Relaxed crystal structures

ZnGeO2 (R3m), relaxed in r2SCAN:
{"group": "R3m", "cell": {"a": 3.49, "c": 14.565}, "sites": [["Zn", "3a", 0, 0, 0], ["Ge", "3a", 0, 0, 0.1687], ["O", "3a", 0, 0, 0.2977], ["O", "3a", 0, 0, 0.8539]]}

ZnGeO2 (Pca21), relaxed in r2SCAN:
{"group": "Pca2_1", "cell": {"a": 5.537, "b": 8.426, "c": 5.045}, "sites": [["Zn", "4a", 0.0665, 0.0949, 0], ["O", "4a", 0.0904, 0.1094, 0.3932], ["Ge", "4a", 0.5589, 0.3148, 0.981], ["O", "4a", 0.6475, 0.244, 0.3223]]}

ZnGeO2 (P1), relaxed in r2SCAN:
{"group": "P1", "cell": {"a": 5.858, "b": 5.869, "c": 26.042, "alpha": 89.94, "beta": 96.78, "gamma": 90.37}, "sites": [["Ge", "1a", 0, 0, 0], ["Zn", "1a", 0.49, -0.0022, -0.0042], ["O", "1a", 0.2166, 0.2367, -0.0156], ["O", "1a", 0.2199, 0.794, -0.0074], ["O", "1a", 0.7698, 0.2163, 0.0009], ["O", "1a", 0.7604, 0.7837, -0.0161], ["Zn", "1a", 0.2509, 0.5097, 0.0338], ["Ge", "1a", 0.7745, 0.2526, 0.0741], ["Zn", "1a", 0.7702, 0.7475, 0.08], ["O", "1a", 0.5596, 0.0155, 0.0749], ["O", "1a", 0.5574, 0.4796, 0.0718], ["O", "1a", 0.0129, 0.0067, 0.0703], ["O", "1a", 0.0142, 0.4777, 0.0808], ["Zn", "1a", 0.3062, -0.0069, 0.119], ["Ge", "1a", 0.0746, 0.4937, 0.1572], ["Zn", "1a", 0.5754, 0.4963, 0.1593], ["O", "1a", 0.3042, 0.2604, 0.1626], ["O", "1a", 0.3051, 0.708, 0.1552], ["O", "1a", 0.8351, 0.2607, 0.1477], ["O", "1a", 0.8448, 0.7128, 0.1572], ["Zn", "1a", 0.8453, -0.0031, 0.1987], ["Ge", "1a", 0.3657, 0.2396, 0.2388], ["Zn", "1a", 0.3715, 0.7399, 0.2402], ["O", "1a", 0.1346, 0.0113, 0.2438], ["O", "1a", 0.1244, 0.4701, 0.23], ["O", "1a", 0.5796, 0.0118, 0.2356], ["O", "1a", 0.584, 0.4704, 0.2379], ["Zn", "1a", 0.8876, 0.4903, 0.2804], ["Ge", "1a", 0.1539, -0.0101, 0.32], ["Zn", "1a", 0.6549, -0.0146, 0.3217], ["O", "1a", 0.3822, 0.2264, 0.3114], ["O", "1a", 0.3826, 0.7717, 0.3188], ["O", "1a", 0.9293, 0.2235, 0.325], ["O", "1a", 0.922, 0.775, 0.3172], ["Zn", "1a", 0.4267, 0.4913, 0.3615], ["Ge", "1a", 0.9473, 0.2454, 0.4009], ["Zn", "1a", 0.9435, 0.7442, 0.4028], ["O", "1a", 0.7282, 0.014, 0.4004], ["O", "1a", 0.7307, 0.4732, 0.3981], ["O", "1a", 0.1796, 0.0131, 0.3927], ["O", "1a", 0.1843, 0.4726, 0.4062], ["Zn", "1a", 0.4697, -0.0026, 0.4436], ["Ge", "1a", 0.2451, 0.4925, 0.4827], ["Zn", "1a", 0.7439, 0.4962, 0.4841], ["O", "1a", 0.4754, 0.2641, 0.4884], ["O", "1a", 0.4725, 0.7095, 0.4795], ["O", "1a", 0.0074, 0.258, 0.4736], ["O", "1a", 0.0139, 0.709, 0.4812], ["Zn", "1a", 0.0228, -0.0067, 0.522], ["Ge", "1a", 0.5355, 0.2408, 0.5666], ["Zn", "1a", 0.5365, 0.7431, 0.5635], ["O", "1a", 0.3132, 0.0045, 0.5652], ["O", "1a", 0.2917, 0.4727, 0.5567], ["O", "1a", 0.7576, 0.0109, 0.56], ["O", "1a", 0.7517, 0.4766, 0.5629], ["Zn", "1a", 0.0535, 0.5207, 0.6054], ["Zn", "1a", 0.3203, -0.007, 0.6444], ["Zn", "1a", 0.8361, -0.0041, 0.6379], ["O", "1a", 0.5742, 0.2152, 0.638], ["O", "1a", 0.5787, 0.7461, 0.6511], ["O", "1a", 0.0814, 0.2597, 0.6557], ["O", "1a", 0.0778, 0.7759, 0.653], ["Ge", "1a", 0.0178, 0.3458, 0.7177], ["Ge", "1a", 0.6892, 0.639, 0.7114], ["Ge", "1a", 0.3807, 0.5026, 0.7656], ["Ge", "1a", 0.8707, -0.0085, 0.7586], ["Ge", "1a", 0.6535, 0.2231, 0.8164], ["Ge", "1a", 0.1577, 0.7753, 0.8164], ["Ge", "1a", 0.4402, -0.0062, 0.8753], ["Ge", "1a", 0.9359, 0.4968, 0.867], ["Ge", "1a", 0.64, 0.6541, 0.9199], ["Ge", "1a", 0.2917, 0.3397, 0.9172]]}

ZnGeO2 (Pca21), relaxed in r2SCAN:
{"group": "Pca2_1", "cell": {"a": 4.979, "b": 5.515, "c": 8.343}, "sites": [["Ge", "4a", 0.0327, 0.1835, 0.1], ["O", "4a", 0.3802, 0.1106, 0.0421], ["Zn", "4a", 0.5479, 0.3201, 0.8699], ["O", "4a", 0.9265, 0.3544, 0.9299]]}

ZnGeO2 (P212121), relaxed in r2SCAN:
{"group": "P2_12_12_1", "cell": {"a": 4.973, "b": 8.371, "c": 5.504}, "sites": [["Ge", "4a", 0.0389, 0.867, 0.9283], ["Zn", "4a", 0.9583, 0.1362, 0.0635], ["O", "4a", 0.3876, 0.7966, 0.8913], ["O", "4a", 0.5825, 0.1849, 0.1334]]}

ZnGeO2 (P212121), relaxed in r2SCAN:
{"group": "P2_12_12_1", "cell": {"a": 4.486, "b": 8.349, "c": 6.192}, "sites": [["Ge", "4a", 0.3416, 0.8614, 0.1246], ["Zn", "4a", 0.1444, 0.1315, 0.122], ["O", "4a", 0.5466, 0.7994, 0.3559], ["O", "4a", 0.5806, 0.8116, 0.8926]]}

ZnGeO2 (Pc), relaxed in r2SCAN:
{"group": "Pc", "cell": {"a": 4.912, "b": 5.522, "c": 5.024, "beta": 121.4}, "sites": [["Ge", "2a", 0.2, 0.1832, 0.136], ["O", "2a", 0.0763, 0.1052, 0.4153], ["Zn", "2a", 0.7469, 0.3183, 0.4203], ["O", "2a", 0.8703, 0.3602, 0.8587]]}

ZnGeO2 (Pca21), relaxed in r2SCAN:
{"group": "Pca2_1", "cell": {"a": 8.403, "b": 5.034, "c": 5.393}, "sites": [["Ge", "4a", 0.8657, 0.7974, 0.93], ["Zn", "4a", 0.1333, 0.7101, 0.0644], ["O", "4a", 0.8148, 0.1379, 0.8907], ["O", "4a", 0.2023, 0.335, 0.1277]]}

MgGeO2 (Pca21), no spin, relaxed in r2SCAN:
{"group": "Pca2_1", "cell": {"a": 5.612, "b": 8.396, "c": 5.042}, "sites": [["Mg", "4a", 0.0703, 0.0959, 0], ["O", "4a", 0.0901, 0.1079, 0.395], ["Ge", "4a", 0.5626, 0.3144, 0.9806], ["O", "4a", 0.6485, 0.2421, 0.3214]]}

MgGeO2 (Pca21), no spin, relaxed in r2SCAN:
{"group": "Pca2_1", "cell": {"a": 5.051, "b": 5.65, "c": 8.748}, "sites": [["Ge", "4a", 0.026, 0.1811, 0.1], ["O", "4a", 0.3625, 0.0985, 0.0323], ["Mg", "4a", 0.5469, 0.3215, 0.8961], ["O", "4a", 0.9226, 0.3596, 0.9399]]}

ZnGeO2 (Pna21), relaxed in r2SCAN:
{"group": "Pna2_1", "cell": {"a": 5.079, "b": 5.764, "c": 8.413}, "sites": [["Ge", "4a", 0.268, 0.4154, 0.1], ["O", "4a", 0.598, 0.3494, 0.0208], ["Zn", "4a", 0.7833, 0.5815, 0.886], ["O", "4a", 0.1455, 0.6165, 0.9591]]}
